Relaxed structures from a DFT study of one added water molecule (whole or as two hydroxyls) in amorphous In-Ga-Zn oxide (In:Ga:Zn = 2:1:3)

They can include metastable forms and reference structures, such as a clean host or a free molecule. Learned potentials proposed many of the starting structures, and made any amorphous part.

A periodic cell (Ga12H2In24O91Zn36), relaxed in r2SCAN:
165
Lattice="12.5641 0 0 0 12.5641 0 0 0 12.5641" pbc="T T T"
O 8.672 10.245 0.024
In 9.851 1.642 0.171
Zn 5.496 7.157 0.194
O 2.701 1.979 0.311
O 10.292 5.647 0.355
O 0.89 6.975 0.415
Zn 4.092 9.834 0.461
O 3.6 4.811 0.551
O 5.724 2.178 0.73
O 6.468 5.568 0.725
In 0.264 8.934 0.738
O 0.454 0.323 0.807
O 3.914 11.921 0.761
Zn 2.643 6.402 0.874
Ga 0.847 2.19 0.97
O 3.894 7.938 0.959
Zn 1.923 11.666 1.017
O 8.563 3.133 1.066
O 11.513 2.606 1.244
O 6.966 8.252 1.491
In 5.227 4.064 1.557
O 9.957 0.224 1.79
O 11.682 10.43 1.814
Zn 8.926 11.143 1.752
O 7.015 11.684 1.751
Zn 6.569 1.004 1.959
Ga 11.74 12.263 1.974
Ga 10.485 6.138 2.114
O 11.281 7.837 2.282
Zn 6.52 9.9 2.399
O 11.967 5.261 2.679
O 8.866 5.603 2.68
O 1.508 8.771 2.701
O 4.572 9.983 2.706
Zn 4.077 11.931 2.691
O 1.174 2.64 2.868
Ga 8.357 3.542 2.905
O 2.413 6.072 2.864
In 7.099 6.636 2.886
O 2.132 11.835 3.017
Zn 11.783 3.4 3.107
In 0.56 6.902 3.133
In 3.633 7.942 3.077
O 6.675 4.265 3.162
Ga 10.868 9.371 3.22
O 7.847 1.612 3.26
O 5.089 6.506 3.303
O 9.153 9.974 3.305
O 4.118 3.496 3.422
Zn 2.253 4.22 3.455
O 5.316 0.513 3.571
Zn 9.883 1.221 3.568
O 11.885 0.332 3.709
O 9.93 3.147 3.828
In 1.286 0.849 4.292
Zn 5.205 4.9 4.341
In 1.546 10.112 4.283
Ga 4.661 2.019 4.407
O 6.797 10.539 4.473
In 7.341 0.048 4.563
O 11.908 10.004 4.634
Zn 4.858 10.25 4.659
O 7.203 7.772 4.772
Ga 8.331 9.276 4.892
O 9.914 8.066 4.994
O 3.351 8.965 4.965
O 9.425 0.073 5.069
O 12.006 3.96 5.226
O 0.291 7.166 5.165
O 3.142 1.461 5.282
Zn 11.162 11.768 5.272
O 2.014 4.809 5.428
O 8.374 5.099 5.516
O 5.978 2.421 5.597
H 12.494 3.09 5.587
Zn 10.086 3.841 5.739
O 1.415 11.611 5.653
O 0.625 2.006 5.994
Ga 0.206 5.516 5.982
Ga 9.349 6.596 5.959
Zn 11.65 8.446 5.952
O 5.41 5.356 6.175
Zn 2.26 2.976 6.263
O 4.523 11.115 6.382
In 7.158 3.846 6.591
Zn 3.458 5.493 6.603
O 10.863 5.78 6.647
O 8.435 10.045 6.604
O 7.282 0.099 6.665
In 6.444 7.104 6.687
Zn 3.077 12.513 6.696
Zn 9.281 0.75 6.963
O 9.057 2.785 7.027
Zn 5.985 1.305 7.243
In 3.646 9.283 7.165
In 6.554 10.772 7.161
O 11.3 12.383 7.154
O 1.582 9.155 7.267
O 8.421 7.34 7.384
O 5.675 8.836 7.524
O 11.421 9.348 7.608
In 0.363 10.947 7.553
Zn 12.55 1.36 7.657
O 3.14 3.889 7.712
O 0.676 6.006 7.787
O 3.371 7.054 7.859
O 1.667 12.553 8.016
O 4.348 0.804 8.058
Ga 1.559 7.548 8.185
O 6.388 2.932 8.338
In 9.376 9.264 8.3
O 12.198 3.641 8.609
In 11.17 5.555 8.747
O 6.264 6.025 8.746
Zn 1.486 4.255 8.823
O 9.174 0.87 8.978
In 4.217 2.622 9.052
O 9.13 4.928 9.125
O 6.372 11.335 9.221
O 3.79 10.041 9.25
In 9.134 2.886 9.351
O 10.366 7.577 9.406
In 8.166 6.781 9.466
Zn 4.508 12.041 9.499
Zn 10.904 12.345 9.495
O 12.294 1.073 9.595
Zn 6.505 4.358 9.696
In 4.21 6.15 9.671
O 7.74 8.81 9.734
Zn 11.89 8.91 9.702
O 0.156 10.721 9.709
O 9.647 10.862 9.688
Zn 1.617 0.7 9.802
O 2.289 2.541 9.905
O 1.217 8.135 9.91
Zn 8.063 12.104 9.86
In 5.731 9.289 9.961
O 2.281 5.444 10.27
Zn 12.201 2.811 10.389
O 4.676 4.186 10.397
In 2.037 10.19 10.424
O 11.809 5.665 10.748
O 5.043 1.267 10.824
O 2.907 12.199 10.766
O 5.024 7.54 10.904
O 7.541 3.399 10.997
O 10.35 2.938 11.142
Zn 0.914 6.552 11.099
Zn 10.534 7.052 11.453
Zn 10.269 10.457 11.541
In 2.751 3.745 11.59
O 8.416 6.811 11.568
O 7.8 0.534 11.691
Ga 6.577 1.944 11.661
O 11.372 8.853 11.738
O 10.793 12.409 11.72
O 5.684 10.098 11.914
H 11.74 12.523 11.911
Ga 3.755 0.714 12.092
O 0.67 3.427 12.052
Zn 7.94 8.51 12.345
Zn 6.987 11.396 12.348
Zn 11.55 4.311 12.409
In 8.302 4.889 12.522
O 1.934 10.019 12.521

A periodic cell (Ga12H2In24O91Zn36), relaxed in HSE06:
165
Lattice="12.5641 0 0 0 12.5641 0 0 0 12.5641" pbc="T T T"
O 8.679 10.235 0.034
In 9.882 1.665 0.187
Zn 5.485 7.148 0.201
O 2.696 1.978 0.298
O 10.275 5.645 0.358
O 0.902 6.989 0.412
Zn 4.082 9.831 0.463
O 3.603 4.801 0.551
O 5.752 2.192 0.736
O 6.468 5.559 0.714
In 0.269 8.933 0.73
O 0.448 0.33 0.808
O 3.899 11.93 0.751
Zn 2.645 6.396 0.894
Ga 0.848 2.196 0.969
O 3.894 7.936 0.978
Zn 1.914 11.67 1.013
O 8.583 3.14 1.065
O 11.521 2.614 1.244
In 5.233 4.063 1.549
O 6.967 8.245 1.52
O 9.964 0.231 1.786
O 11.694 10.434 1.807
Zn 8.932 11.147 1.757
O 7.024 11.681 1.761
Zn 6.577 1.005 1.967
Ga 11.743 12.267 1.976
Ga 10.48 6.141 2.111
O 11.278 7.839 2.283
Zn 6.515 9.901 2.419
O 11.963 5.279 2.684
O 8.863 5.616 2.683
O 1.499 8.771 2.705
O 4.568 9.99 2.716
Zn 4.074 11.937 2.677
O 1.176 2.641 2.865
Ga 8.363 3.547 2.9
O 2.403 6.085 2.876
In 7.101 6.636 2.905
O 2.127 11.842 3.016
Zn 11.785 3.415 3.1
O 6.681 4.268 3.146
In 0.553 6.911 3.139
In 3.631 7.941 3.084
Ga 10.88 9.381 3.205
O 7.846 1.607 3.277
O 5.094 6.518 3.309
O 9.166 9.973 3.314
O 4.129 3.5 3.417
Zn 2.263 4.224 3.46
O 5.316 0.514 3.571
Zn 9.877 1.221 3.574
O 11.886 0.329 3.708
O 9.93 3.149 3.825
In 1.281 0.847 4.29
Zn 5.22 4.903 4.337
In 1.548 10.121 4.267
Ga 4.661 2.02 4.398
O 6.804 10.532 4.471
In 7.345 0.027 4.554
O 11.911 9.999 4.624
Zn 4.865 10.233 4.671
O 7.207 7.767 4.777
Ga 8.341 9.263 4.899
O 9.905 8.054 5.009
O 3.34 8.969 4.957
O 9.418 0.076 5.077
O 12.005 3.964 5.239
O 0.277 7.154 5.16
O 3.14 1.459 5.264
Zn 11.161 11.767 5.27
O 2.018 4.811 5.434
O 8.37 5.095 5.532
O 5.956 2.45 5.596
H 12.484 3.104 5.587
O 1.405 11.602 5.641
Zn 10.079 3.846 5.741
Zn 11.641 8.446 5.941
O 0.624 2.003 5.979
Ga 0.207 5.518 5.993
Ga 9.35 6.587 5.974
Zn 2.258 2.976 6.247
O 5.416 5.37 6.173
O 4.522 11.103 6.391
O 7.249 0.09 6.642
In 7.154 3.843 6.591
Zn 3.467 5.482 6.624
O 8.425 10.033 6.611
O 10.859 5.772 6.663
In 6.453 7.102 6.691
Zn 3.081 12.51 6.681
Zn 9.246 0.767 6.957
O 9.044 2.796 7.036
Zn 5.967 1.314 7.224
In 3.651 9.28 7.169
In 6.553 10.761 7.168
O 11.313 12.345 7.155
O 1.601 9.149 7.277
O 8.417 7.326 7.387
O 5.665 8.831 7.479
Zn 0.009 1.295 7.622
O 11.423 9.339 7.609
In 0.372 10.922 7.552
O 3.126 3.873 7.713
O 0.676 6.021 7.785
O 3.376 7.043 7.881
O 1.671 12.531 8
O 4.341 0.812 8.062
Ga 1.573 7.546 8.194
O 6.369 2.94 8.322
In 9.378 9.264 8.298
O 12.2 3.682 8.639
Zn 1.489 4.274 8.833
In 11.166 5.561 8.759
O 6.273 6.027 8.761
O 9.167 0.886 8.969
In 4.207 2.623 9.051
O 9.136 4.929 9.156
O 6.371 11.326 9.212
O 3.799 10.022 9.259
In 9.144 2.894 9.362
O 10.355 7.583 9.403
In 8.165 6.787 9.467
Zn 4.511 12.037 9.49
Zn 10.895 12.355 9.473
O 12.3 1.07 9.566
Zn 6.499 4.345 9.692
In 4.221 6.151 9.683
O 7.722 8.809 9.675
Zn 11.895 8.911 9.702
O 0.181 10.713 9.697
O 9.649 10.861 9.682
Zn 1.623 0.696 9.779
O 2.295 2.537 9.917
O 1.222 8.138 9.908
Zn 8.063 12.111 9.858
In 5.737 9.288 9.979
O 2.296 5.449 10.284
Zn 12.211 2.796 10.379
O 4.667 4.186 10.383
In 2.044 10.183 10.419
O 5.032 1.277 10.831
O 11.806 5.691 10.754
O 2.906 12.19 10.753
O 5.03 7.539 10.905
O 7.542 3.392 10.999
O 10.359 2.926 11.14
Zn 0.92 6.559 11.097
Zn 10.528 7.061 11.449
Zn 10.265 10.47 11.537
In 2.748 3.744 11.591
O 8.414 6.819 11.567
O 7.767 0.512 11.674
Ga 6.573 1.937 11.659
O 11.374 8.864 11.74
O 10.79 12.428 11.718
O 5.672 10.097 11.915
H 11.733 12.533 11.912
Ga 3.737 0.711 12.073
O 0.671 3.428 12.05
Zn 11.55 4.327 12.38
Zn 7.972 8.487 12.418
Zn 6.984 11.38 12.364
In 8.296 4.89 12.521
O 1.927 10.021 12.511

A periodic cell (Ga12In24O90Zn36), relaxed in r2SCAN:
162
Lattice="12.5641 0 0 0 12.5641 0 0 0 12.5641" pbc="T T T"
In 8.343 4.836 0
In 9.773 1.552 0.09
O 8.608 10.171 0.117
Zn 5.481 7.092 0.206
O 2.784 2.029 0.301
O 0.878 6.906 0.442
O 3.676 4.85 0.508
O 10.349 5.598 0.478
Zn 4.102 9.809 0.456
In 0.31 8.893 0.697
O 3.934 11.912 0.738
O 0.63 0.335 0.818
O 5.774 2.189 0.757
O 6.512 5.542 0.755
Ga 0.904 2.166 0.897
Zn 2.643 6.379 0.895
O 3.897 7.911 0.962
O 11.519 2.54 1.138
O 8.629 3.115 1.131
Zn 1.958 11.596 1.099
O 6.95 8.202 1.534
Ga 11.61 12.282 1.497
In 5.232 4.048 1.592
O 11.655 10.408 1.648
O 9.814 0.228 1.802
Zn 8.852 11.134 1.83
O 6.955 11.695 1.81
Zn 6.618 1.055 2.023
Ga 10.518 6.075 2.244
O 11.31 7.789 2.29
Zn 6.533 9.86 2.441
O 1.521 8.775 2.674
O 4.585 9.965 2.706
Zn 4.144 11.943 2.664
O 1.149 2.679 2.801
O 8.887 5.548 2.788
Zn 11.783 3.309 2.92
O 2.39 6.062 2.884
In 7.091 6.573 2.899
Ga 8.403 3.535 2.977
O 11.906 5.239 3.114
In 3.649 7.939 3.079
Ga 10.901 9.416 3.074
O 2.214 11.825 3.063
O 6.677 4.246 3.195
In 0.564 6.936 3.185
O 5.066 6.46 3.294
O 9.149 9.86 3.294
O 11.857 0.247 3.437
O 7.868 1.672 3.355
Zn 2.212 4.212 3.429
Zn 9.947 1.158 3.549
O 4.079 3.497 3.465
O 5.313 0.537 3.623
O 10.076 3.106 3.891
In 1.145 0.848 4.221
In 1.556 10.122 4.264
Zn 5.202 4.875 4.371
Ga 4.558 1.998 4.472
O 11.893 9.992 4.528
O 6.81 10.496 4.511
In 7.342 0.035 4.585
Zn 4.848 10.255 4.657
O 7.205 7.706 4.774
Ga 8.368 9.179 4.905
O 9.407 0.001 5.019
O 9.932 7.93 5.026
O 3.336 8.956 4.966
Zn 11.205 11.79 5.094
O 0.337 7.344 5.212
O 2.98 1.489 5.274
O 1.778 4.835 5.433
O 8.355 4.963 5.519
O 1.332 11.611 5.63
O 5.886 2.368 5.664
O 0.271 2.144 5.776
Zn 10.057 3.633 5.761
Ga 9.41 6.417 5.91
Zn 11.578 8.576 5.916
Ga 0.244 5.725 6.036
Zn 1.92 2.954 6.24
O 5.354 5.337 6.205
O 10.976 5.339 6.363
O 4.514 11.107 6.381
In 7.123 3.76 6.611
Zn 3.399 5.442 6.609
O 8.456 9.938 6.621
Zn 3.04 12.518 6.648
O 7.322 0.034 6.693
In 6.501 7.042 6.702
Zn 9.362 0.577 7.014
O 9.025 2.643 7.046
O 11.283 12.357 6.976
In 6.574 10.704 7.141
In 3.661 9.27 7.164
Zn 6.015 1.21 7.29
O 8.515 7.175 7.354
O 1.611 9.244 7.37
Zn 12.426 1.372 7.511
O 5.68 8.778 7.5
O 3.02 3.806 7.601
O 11.437 9.358 7.637
In 0.313 11.013 7.554
O 0.536 6.169 7.842
O 1.586 0.134 7.907
O 3.307 7.024 7.855
O 4.335 0.751 8.045
Ga 1.539 7.632 8.256
In 9.413 9.247 8.345
O 6.374 2.874 8.366
O 12.233 3.665 8.607
O 6.296 5.982 8.75
In 11.185 5.511 8.768
Zn 1.501 4.222 8.857
O 9.236 0.785 9.044
In 4.178 2.598 8.968
O 9.17 4.853 9.054
O 6.415 11.287 9.215
In 9.128 2.802 9.332
O 3.826 10.018 9.27
O 10.401 7.507 9.378
O 12.246 1.089 9.495
In 8.221 6.714 9.457
Zn 4.548 12.016 9.504
In 4.222 6.162 9.647
Zn 1.577 0.713 9.734
Zn 6.5 4.314 9.716
O 7.757 8.737 9.664
O 0.175 10.766 9.716
Zn 11.875 8.948 9.752
O 9.727 10.791 9.813
O 2.293 2.54 9.895
Zn 8.129 12.02 9.885
O 1.209 8.158 9.995
In 5.77 9.266 9.976
Zn 11.057 12.272 9.981
O 2.281 5.453 10.242
O 4.642 4.172 10.309
Zn 12.209 2.772 10.377
In 2.057 10.206 10.429
O 2.881 12.216 10.708
O 5.031 1.25 10.815
O 11.79 5.617 10.792
O 5.069 7.503 10.906
O 7.543 3.374 11.019
O 10.339 2.914 11.121
Zn 0.9 6.511 11.113
Zn 10.561 7.004 11.511
In 2.796 3.754 11.57
O 8.485 6.751 11.579
O 7.778 0.507 11.71
Ga 6.553 1.913 11.662
O 11.367 8.803 11.741
Zn 10.267 10.449 11.749
O 5.681 10.084 11.913
O 0.703 3.427 12.015
O 10.836 12.324 12.023
Ga 3.718 0.688 12.062
Zn 11.514 4.229 12.366
Zn 7.976 8.409 12.438
Zn 6.969 11.378 12.399
O 1.978 9.99 12.523

A periodic cell (Ga12H2In24O91Zn36), relaxed in r2SCAN:
165
Lattice="12.5641 0 0 0 12.5641 0 0 0 12.5641" pbc="T T T"
In 9.783 1.556 0.026
Zn 5.523 7.075 0.221
O 8.597 10.269 0.217
O 2.791 1.997 0.275
O 3.672 4.88 0.488
O 10.246 5.563 0.512
O 0.895 6.948 0.47
Zn 4.305 9.798 0.538
O 4.008 11.849 0.593
In 0.306 8.941 0.702
O 5.804 2.332 0.766
O 6.56 5.521 0.764
O 0.677 0.313 0.859
Ga 0.857 2.15 0.871
Zn 2.673 6.441 0.913
O 3.957 7.939 1.004
O 11.493 2.518 1.106
O 8.588 3.076 1.199
Zn 2.051 11.54 1.168
O 7.039 8.141 1.542
Ga 11.588 12.315 1.47
O 11.609 10.449 1.637
H 3.356 1.666 1.732
In 5.216 4.18 1.698
O 9.764 0.281 1.812
Zn 7.22 1.55 1.822
O 6.974 12.141 1.814
Zn 8.738 11.189 1.935
Ga 10.542 6.117 2.237
Zn 5.057 12.1 2.235
O 11.293 7.829 2.284
O 3.681 1.187 2.552
O 1.518 8.834 2.645
O 4.787 10.05 2.654
H 3.034 0.395 2.77
O 1.153 2.713 2.774
Zn 11.819 3.371 2.842
O 2.426 6.124 2.911
In 7.153 6.499 2.891
Zn 6.621 9.409 2.921
O 11.989 5.284 3
O 9.021 5.574 3.036
Ga 10.858 9.457 3.042
Ga 8.555 3.668 3.059
O 5.098 6.327 3.124
In 3.768 7.933 3.136
O 2.184 11.85 3.083
In 0.595 7.001 3.161
O 6.779 4.279 3.257
O 9.103 9.878 3.337
O 11.828 0.288 3.431
Zn 2.25 4.263 3.424
O 4.11 3.574 3.524
Zn 9.973 1.2 3.581
O 7.899 1.857 3.609
O 10.208 3.139 3.922
O 5.289 0.203 4.158
In 1.095 0.873 4.197
In 1.541 10.15 4.251
Ga 4.469 1.901 4.372
In 7.373 0.008 4.546
Zn 5.299 4.824 4.503
O 11.859 9.995 4.508
O 7.128 7.861 4.623
O 6.805 10.502 4.642
Zn 4.692 10.742 4.557
O 3.367 9.094 4.879
Ga 8.424 9.176 5.011
O 9.421 12.511 4.974
O 9.902 7.896 5.087
Zn 11.217 11.772 5.085
O 0.317 7.417 5.191
O 2.845 1.564 5.291
O 1.645 4.864 5.415
O 1.257 11.661 5.613
O 5.701 2.598 5.665
O 7.901 5.312 5.729
O 0.057 2.285 5.823
Zn 10.887 3.276 5.821
Zn 11.534 8.618 5.927
Ga 0.173 5.82 6.029
O 4.962 5.793 6.045
Ga 9.403 6.353 5.979
Zn 1.823 3.019 6.208
In 7.588 3.364 6.214
O 10.948 5.287 6.303
O 4.421 11.132 6.472
Zn 3.2 5.543 6.59
In 6.535 6.965 6.637
Zn 2.987 12.551 6.625
O 7.307 0.13 6.675
O 8.512 10.037 6.671
O 9.41 2.566 6.851
Zn 9.37 0.481 6.998
In 6.551 10.743 7.045
O 11.286 12.349 6.97
In 3.708 9.206 7.092
Zn 5.989 1.353 7.234
O 1.637 9.309 7.339
O 8.552 7.293 7.394
O 5.738 8.785 7.483
Zn 12.371 1.366 7.564
O 2.878 3.865 7.605
In 0.323 11.028 7.554
O 11.442 9.372 7.667
O 0.453 6.26 7.841
O 1.534 0.258 7.879
O 3.21 7.097 7.918
O 4.335 0.832 7.994
O 6.948 2.84 8.207
Ga 1.467 7.728 8.264
In 9.391 9.244 8.387
O 12.19 3.727 8.624
O 6.251 6.044 8.712
In 11.152 5.569 8.83
In 3.959 2.584 8.935
Zn 1.431 4.32 8.894
O 9.249 0.788 9.018
O 9.169 4.88 9.015
In 9.019 2.815 9.24
O 6.393 11.303 9.165
O 3.829 10.01 9.276
Zn 6.453 4.26 9.412
O 10.396 7.542 9.432
Zn 4.518 11.991 9.367
O 12.172 1.124 9.536
In 8.164 6.721 9.462
In 4.216 6.196 9.619
O 0.202 10.823 9.71
Zn 1.471 0.693 9.761
O 7.767 8.759 9.794
Zn 11.844 9.015 9.797
Zn 8.082 12.056 9.831
In 5.761 9.27 9.933
O 9.696 10.805 9.863
O 2.169 2.554 9.954
O 1.159 8.201 10.017
Zn 11.001 12.277 9.97
O 4.623 4.142 10.131
O 2.272 5.483 10.279
Zn 12.131 2.827 10.382
In 2.071 10.195 10.451
O 2.864 12.229 10.601
O 4.983 1.309 10.767
O 7.446 3.458 10.942
O 11.766 5.666 10.858
O 5.051 7.513 10.924
O 10.245 2.985 11.105
Zn 0.889 6.559 11.145
Zn 10.472 7.056 11.536
Ga 6.468 2.016 11.621
In 2.776 3.785 11.579
O 8.439 6.779 11.575
O 7.74 0.616 11.672
O 11.339 8.836 11.77
Zn 10.235 10.475 11.819
Ga 3.691 0.647 11.955
O 0.685 3.449 12.042
O 5.917 9.978 11.958
O 10.861 12.352 12.046
Zn 7.777 8.58 12.293
Zn 11.501 4.283 12.373
In 8.301 4.793 12.445
Zn 7.017 11.477 12.426
O 1.959 10.015 12.522

A periodic cell (Ga12H2In24O91Zn36), relaxed in HSE06:
165
Lattice="12.5641 0 0 0 12.5641 0 0 0 12.5641" pbc="T T T"
In 9.801 1.567 0.027
Zn 5.495 7.065 0.226
O 8.613 10.263 0.227
O 2.788 1.986 0.271
O 3.659 4.856 0.511
O 10.22 5.565 0.497
O 0.906 6.969 0.467
Zn 4.342 9.799 0.561
O 4.009 11.847 0.585
In 0.306 8.946 0.696
O 5.819 2.328 0.764
O 6.537 5.516 0.763
O 0.663 0.322 0.861
Ga 0.851 2.155 0.875
Zn 2.671 6.434 0.936
O 3.946 7.943 1.022
O 11.491 2.529 1.099
O 8.59 3.081 1.184
Zn 2.049 11.554 1.155
Ga 11.588 12.313 1.476
O 7.026 8.128 1.573
O 11.61 10.449 1.637
H 3.358 1.655 1.72
In 5.221 4.15 1.686
O 9.772 0.284 1.802
Zn 7.239 1.529 1.803
O 6.974 12.13 1.802
Zn 8.742 11.191 1.943
Ga 10.53 6.117 2.219
Zn 5.062 12.094 2.235
O 11.279 7.826 2.285
O 3.686 1.188 2.541
O 1.496 8.833 2.651
O 4.794 10.051 2.663
H 3.044 0.413 2.762
O 1.149 2.712 2.775
Zn 11.813 3.377 2.836
O 2.41 6.136 2.925
In 7.142 6.49 2.898
Ga 8.543 3.662 3.046
O 11.985 5.292 2.957
O 9.004 5.569 3
Zn 6.607 9.375 2.98
Ga 10.861 9.455 3.037
In 3.745 7.943 3.142
O 2.174 11.859 3.077
O 6.768 4.284 3.237
O 5.094 6.369 3.16
In 0.578 7.004 3.16
O 9.112 9.882 3.349
O 11.829 0.293 3.434
Zn 2.254 4.265 3.424
O 4.116 3.571 3.523
Zn 9.962 1.201 3.575
O 7.897 1.849 3.588
O 10.198 3.142 3.91
O 5.29 0.213 4.153
In 1.095 0.867 4.19
In 1.535 10.166 4.232
Ga 4.479 1.907 4.382
Zn 5.289 4.845 4.485
O 11.857 9.993 4.501
In 7.362 0.03 4.574
O 7.136 7.874 4.615
Zn 4.701 10.751 4.569
O 6.805 10.523 4.664
O 3.354 9.112 4.868
Ga 8.443 9.17 5.017
O 9.41 12.523 4.973
O 9.903 7.888 5.096
Zn 11.209 11.773 5.079
O 0.308 7.4 5.182
O 2.843 1.566 5.278
O 1.649 4.864 5.429
O 1.245 11.658 5.6
O 5.738 2.572 5.665
O 7.91 5.308 5.707
O 0.05 2.282 5.828
Zn 10.873 3.28 5.813
Zn 11.542 8.615 5.918
Ga 0.178 5.819 6.042
Ga 9.408 6.345 5.982
O 4.995 5.749 6.076
Zn 1.817 3.018 6.204
In 7.577 3.396 6.254
O 10.955 5.285 6.29
O 4.42 11.133 6.486
Zn 3.221 5.524 6.61
In 6.538 6.965 6.638
Zn 2.991 12.559 6.617
O 7.303 0.109 6.691
O 8.512 10.018 6.675
O 9.394 2.578 6.847
Zn 9.371 0.495 6.995
In 6.558 10.722 7.044
O 11.284 12.32 6.97
In 3.707 9.213 7.086
Zn 6.003 1.351 7.252
O 1.652 9.301 7.341
O 8.545 7.272 7.383
O 5.721 8.778 7.433
Zn 12.38 1.323 7.541
In 0.33 11.012 7.549
O 2.87 3.846 7.615
O 11.448 9.366 7.667
O 0.442 6.28 7.843
O 1.54 0.233 7.869
O 3.215 7.082 7.929
O 4.34 0.851 8.004
O 6.956 2.848 8.222
Ga 1.481 7.725 8.267
In 9.4 9.242 8.38
O 12.2 3.763 8.648
O 6.259 6.048 8.728
Zn 1.444 4.33 8.911
In 11.157 5.578 8.854
O 9.245 0.809 9.018
In 3.944 2.581 8.953
O 9.18 4.885 9.032
O 6.389 11.29 9.156
In 9.021 2.827 9.251
O 3.839 9.99 9.288
Zn 4.515 11.977 9.345
Zn 6.449 4.263 9.429
O 10.386 7.544 9.426
O 12.181 1.12 9.513
In 8.167 6.729 9.455
In 4.222 6.197 9.626
Zn 1.476 0.676 9.747
O 7.751 8.758 9.712
O 0.233 10.82 9.692
Zn 11.855 9.025 9.796
O 9.698 10.806 9.85
Zn 8.082 12.061 9.815
In 5.768 9.267 9.947
O 2.17 2.547 9.972
O 1.168 8.204 10.011
Zn 10.981 12.303 9.964
O 4.613 4.145 10.119
O 2.286 5.483 10.301
Zn 12.143 2.814 10.371
In 2.08 10.19 10.451
O 2.877 12.222 10.595
O 4.986 1.325 10.776
O 11.765 5.688 10.869
O 5.047 7.512 10.923
O 7.45 3.468 10.957
O 10.258 2.967 11.094
Zn 0.894 6.57 11.146
Zn 10.461 7.069 11.529
Ga 6.477 2.016 11.621
In 2.765 3.781 11.592
O 8.419 6.8 11.571
O 7.737 0.614 11.663
O 11.344 8.845 11.766
Zn 10.235 10.484 11.808
Ga 3.695 0.646 11.946
O 0.683 3.447 12.047
O 5.943 9.957 11.963
O 10.853 12.365 12.037
Zn 11.486 4.284 12.356
Zn 7.775 8.574 12.361
Zn 7.034 11.469 12.434
In 8.28 4.812 12.456
O 1.933 10.029 12.51
